Relaxed structures from a DFT study of the gas-phase abstraction WH2Cp2 + CH3 → WHCp2 + CH4

They can include metastable forms and fragments. Learned potentials proposed many of the starting structures.

A free molecule (10 C, 11 H and 1 W atoms, doublet), relaxed in ωB97X-D3(BJ):
22
pbc="F F F"
W 0.215 0.012 -0.107
C 1.243 0.353 1.935
H 1.9 -0.374 2.41
C -0.189 0.406 2.043
H -0.807 -0.238 2.667
C -0.645 1.534 1.265
H -1.67 1.896 1.194
C 0.513 2.162 0.688
H 0.52 3.047 0.054
C 1.655 1.431 1.109
H 2.681 1.642 0.814
C -1.247 -1.65 -0.311
H -1.76 -2.105 0.534
C -0.041 -2.134 -0.928
H 0.554 -2.985 -0.601
C 0.226 -1.316 -2.057
H 1.088 -1.413 -2.714
C -0.783 -0.324 -2.166
H -0.848 0.438 -2.941
C -1.709 -0.52 -1.084
H -2.634 0.032 -0.927
H 1.739 0.105 -0.875

The reactants' complex (11 C, 15 H and 1 W atoms, doublet), relaxed in ωB97X-D3(BJ):
27
pbc="F F F"
W 0.639 -0.022 0.227
C 2.056 -0.756 -1.383
H 2.9 -1.42 -1.211
C 2.11 0.67 -1.451
H 2.989 1.281 -1.254
C 0.826 1.162 -1.782
H 0.555 2.211 -1.878
C -0.068 0.059 -1.928
H -1.11 0.119 -2.234
C 0.703 -1.134 -1.697
H 0.339 -2.154 -1.8
C 0.896 -1.628 1.807
H 1.767 -2.273 1.899
C 0.667 -0.418 2.531
H 1.375 0.061 3.204
C -0.615 0.079 2.199
H -1.054 1.001 2.575
C -1.224 -0.805 1.258
H -2.233 -0.717 0.862
C -0.29 -1.876 1.029
H -0.472 -2.755 0.415
H 1.959 0.792 0.928
H 0.036 1.556 0.438
C -3.185 1.743 -0.686
H -3.741 0.91 -1.123
H -3.67 2.717 -0.593
H -2.155 1.598 -0.35
